Relaxed point defects in In2Si2O7 (C2/m)

Each is one defect in a periodic cell, named by the atoms that it adds and removes. Nearby atoms may have rearranged, and its site needn't be the most stable one. Unless it was free, the lattice is the bulk crystal's, which may come from another functional.

One interstitial K atom (In16KO56Si16, charge +1), loosely relaxed in r2SCAN:
89
Lattice="4.5471 0 9.1926 6.6506 8.6335 0.0089 -6.6506 8.6335 -0.0089" pbc="T T T"
In -0.066 2.664 0.018
In 3.327 6.977 0.147
In -3.411 10.305 0.076
O 1.254 1.307 1.022
O 4.714 5.645 1
O -1.964 5.695 0.965
O 1.341 7.314 1.011
O 1.428 10.052 0.972
O -1.988 11.588 1.043
O 4.527 11.657 1.02
O 1.384 15.859 1.038
O 0.452 4.307 1.295
O -2.95 8.618 1.33
O 3.733 8.691 1.281
O 0.489 12.935 1.264
Si 1.087 8.715 1.829
Si -2.311 4.383 1.874
Si -5.65 8.578 1.87
Si -2.263 12.945 1.881
O -0.502 8.887 2.038
O 2.832 4.354 2.298
O 6.093 8.488 2.265
O 2.797 13.341 2.436
Si -1.974 8.743 2.615
Si 1.276 4.293 2.703
Si 4.543 8.601 2.687
Si 1.177 12.99 2.719
O -1.476 4.324 3.261
O -4.845 8.547 3.297
O 1.759 8.665 3.302
O -1.428 12.944 3.281
O 4.11 7.22 3.44
O -2.065 7.319 3.449
O 0.992 2.926 3.557
O 0.967 5.632 3.592
O 4.308 9.936 3.579
O -2.349 9.985 3.586
O 1.01 11.636 3.589
O 0.837 14.331 3.647
In 2.669 15.318 3.782
In 5.641 11.28 4.535
In 2.286 1.581 4.644
In -0.933 5.93 4.615
In 5.433 5.997 4.574
In 2.26 7 4.593
In 2.302 10.281 4.59
In -1.038 11.309 4.621
O 3.598 14.192 5.44
O 3.628 2.956 5.613
O 3.536 5.631 5.583
O 0.299 7.32 5.599
O 6.032 7.628 5.64
O 0.301 9.988 5.597
O 3.683 11.535 5.558
O 6.956 10.097 5.687
O 9.488 8.583 5.839
O 6.07 4.36 5.919
O 2.844 8.643 5.877
O 6.069 12.933 5.877
K 8.102 6.552 6.345
Si 3.341 12.863 6.415
Si 3.298 4.296 6.487
Si -0.004 8.655 6.495
Si 6.357 8.869 6.583
O 1.76 4.277 6.945
O 1.772 12.726 6.873
O -1.523 8.677 7.012
Si 6.85 4.193 7.339
Si 10.189 8.658 7.293
O 4.993 9.316 7.323
Si 6.843 12.952 7.304
Si 3.438 8.802 7.379
O 7.381 8.561 7.832
O 4.128 12.967 7.829
O 4.132 4.341 7.888
O 0.858 8.619 7.866
O -0.106 5.695 8.128
O 3.171 1.373 8.157
O 3.309 7.4 8.214
O 2.944 10.129 8.192
O -0.196 11.509 8.175
O 6.517 11.643 8.197
O 3.216 15.953 8.194
O 6.657 5.555 8.253
In 1.262 6.978 9.121
In 7.857 10.3 9.103
In 4.524 11.247 9.125
In 4.585 5.987 9.173
In 4.572 14.604 9.153

One interstitial K atom (In16KO56Si16, charge -1), loosely relaxed in r2SCAN:
89
Lattice="4.5471 0 9.1926 6.6506 8.6335 0.0089 -6.6506 8.6335 -0.0089" pbc="T T T"
In -0.016 2.685 0.013
In 0.004 5.987 0.015
In -3.331 6.946 0.029
In -0.003 11.149 0.023
In -0.01 14.545 -0.001
In 3.321 6.964 0.074
In -3.405 10.281 0.119
O 1.269 1.342 1.023
O -2.043 5.563 0.962
O 4.685 5.656 1.04
O 1.284 7.365 0.991
O 1.598 10.103 1.009
O 4.687 11.548 1.026
O -2.041 11.606 1.02
O 1.291 15.932 1.007
O 0.42 4.339 1.317
O 3.684 8.628 1.289
O 0.364 12.855 1.311
O -2.89 8.585 1.414
Si 1.104 8.776 1.809
O -0.468 9.248 1.788
Si -5.708 8.636 1.888
Si -2.305 12.934 1.893
Si 4.301 12.872 1.899
O 2.772 4.361 2.238
O 6.024 8.566 2.229
O 2.723 12.741 2.283
Si -1.807 8.85 2.618
Si 1.244 4.306 2.723
Si 4.49 8.597 2.693
Si 1.145 12.854 2.729
O -1.523 4.285 3.287
O 1.667 8.645 3.324
O -4.964 8.653 3.315
O -1.572 12.893 3.334
In 2.864 15.337 3.336
O 4.104 7.225 3.477
O -2.36 10.087 3.524
O 0.969 2.94 3.575
O 0.953 5.623 3.626
O -1.405 7.628 3.554
O 4.234 9.93 3.588
O 0.879 11.527 3.645
O 0.791 14.202 3.58
In 5.474 5.952 4.528
In 2.277 1.577 4.62
In 2.242 6.98 4.618
In 2.263 10.262 4.626
In 5.608 11.271 4.564
In -0.994 5.944 4.668
In -1.065 11.274 4.688
O 3.548 5.616 5.58
O 3.656 11.51 5.613
O 3.6 2.948 5.667
O 5.951 7.528 5.745
O 0.279 9.911 5.67
O 6.883 10.01 5.657
O 3.804 14.183 5.69
O 0.398 7.203 5.755
O 2.904 0.058 5.868
O 6.109 4.333 5.925
O 2.858 8.631 5.905
O 6.155 12.89 5.886
K 1.573 15.221 6.012
Si 3.303 4.311 6.51
Si 3.415 12.848 6.511
Si 0.03 8.565 6.564
Si 6.331 8.807 6.611
O 1.823 12.817 6.934
O 1.793 4.33 7.044
O -1.482 8.531 7.095
Si 6.893 4.235 7.345
Si 10.226 8.617 7.319
Si 6.857 12.93 7.34
Si 3.42 8.768 7.422
O 4.995 9.243 7.422
O 7.424 8.546 7.804
O 4.176 4.353 7.886
O 0.881 8.594 7.947
O 4.179 12.833 7.938
O 3.258 1.318 8.211
O -0.133 5.638 8.213
O 6.641 5.602 8.221
O 2.941 10.11 8.209
O -0.143 11.548 8.194
O 6.571 11.584 8.185
O 3.186 15.901 8.184
O 3.265 7.364 8.254
In 7.943 10.284 9.091

One interstitial K atom (In16KO56Si16, atomic moments summing to 0.8 μB), loosely relaxed in r2SCAN:
89
Lattice="4.5471 0 9.1926 6.6506 8.6335 0.0089 -6.6506 8.6335 -0.0089" pbc="T T T"
In -0.026 2.668 0.023
In 0.026 5.982 0.005
In -3.31 6.954 -0.002
In 3.328 6.964 0.11
In -3.403 10.29 0.111
O 1.276 1.321 1.034
O -2.007 5.626 0.995
O 4.696 5.639 1.024
O 1.326 7.327 1.005
O 1.512 10.071 0.995
O -1.998 11.584 1.038
O 4.633 11.584 1.019
O 1.333 15.891 1.031
O 0.44 4.32 1.313
O 3.716 8.651 1.289
O 0.416 12.881 1.282
O -2.933 8.595 1.39
Si 1.103 8.733 1.825
Si -2.318 4.284 1.885
Si -5.667 8.604 1.894
O -0.486 9.035 1.925
Si -2.279 12.926 1.891
O 2.805 4.328 2.268
O 6.068 8.541 2.261
O 2.759 12.972 2.35
Si -1.899 8.791 2.633
Si 1.265 4.29 2.718
Si 4.524 8.595 2.694
Si 1.15 12.884 2.72
O -1.49 4.298 3.28
O -4.896 8.595 3.325
O 1.713 8.637 3.323
O -1.499 12.911 3.314
O 4.12 7.218 3.464
O -1.813 7.447 3.541
O 0.977 2.928 3.576
O 0.976 5.623 3.613
O 4.263 9.929 3.584
O -2.351 10.041 3.564
O 0.921 11.543 3.611
O 0.822 14.232 3.613
In 2.781 15.289 3.556
In 2.28 1.576 4.644
In 5.465 5.966 4.554
In 2.272 6.983 4.615
In 2.278 10.259 4.614
In 5.622 11.263 4.551
In -0.927 5.919 4.665
In -1.052 11.285 4.668
O 3.698 14.177 5.511
O 3.555 5.617 5.589
O 0.285 9.937 5.648
O 3.669 11.512 5.588
O 3.615 2.947 5.654
O 0.369 7.256 5.686
O 5.965 7.568 5.721
O 6.909 10.042 5.676
O 6.092 4.338 5.927
O 2.861 8.632 5.9
O 9.533 8.656 5.878
O 6.119 12.896 5.894
K 1.516 15.218 6.178
Si 3.381 12.86 6.445
Si 3.308 4.301 6.509
Si 0.023 8.598 6.548
Si 6.335 8.834 6.611
O 1.805 12.778 6.898
O 1.784 4.312 7.007
O -1.488 8.571 7.085
Si 10.218 8.633 7.322
Si 0.23 12.849 7.336
Si 6.857 12.939 7.335
Si 3.427 8.779 7.415
O 4.993 9.283 7.397
O 7.403 8.552 7.824
O 4.162 4.344 7.898
O 0.888 8.598 7.918
O 4.164 12.912 7.864
O 3.231 1.337 8.204
O 6.657 5.585 8.229
O -0.119 5.666 8.179
O 3.289 7.377 8.25
O 2.94 10.119 8.207
O -0.156 11.532 8.194
O 6.554 11.612 8.205
O 3.196 15.916 8.192
In 7.907 10.28 9.106
In 4.544 11.199 9.149
In 4.552 14.571 9.18
